Relaxed surfaces of NbNi9Cu2Sb4Li2 (I4/mmm)

Miller indices refer to the conventional cell with roughly a = 3.8 Å, c = 34.4 Å. A slab's termination, or an adsorbate's site, needn't be the most stable one. Unless it was free, the lattice is the bulk crystal's, which may come from another functional.

A (001) slab (2 Cu, 2 Li, 1 Nb, 9 Ni and 4 Sb atoms), relaxed in r2SCAN:
18
Lattice="3.8646 0 0 0 3.8646 0 0 0 29.2607" pbc="T T F"
Li 0 0 7.519
Sb 1.932 1.932 7.849
Ni 1.932 0 9.48
Ni 0 1.932 9.48
Sb 0 0 11.203
Cu 1.932 1.932 11.192
Ni 1.932 0 12.961
Ni 0 1.932 12.961
Ni 0 0 14.63
Nb 1.932 1.932 14.63
Ni 1.932 0 16.3
Ni 0 1.932 16.3
Sb 0 0 18.057
Cu 1.932 1.932 18.069
Ni 1.932 0 19.781
Ni 0 1.932 19.781
Sb 1.932 1.932 21.412
Li 0 0 21.742
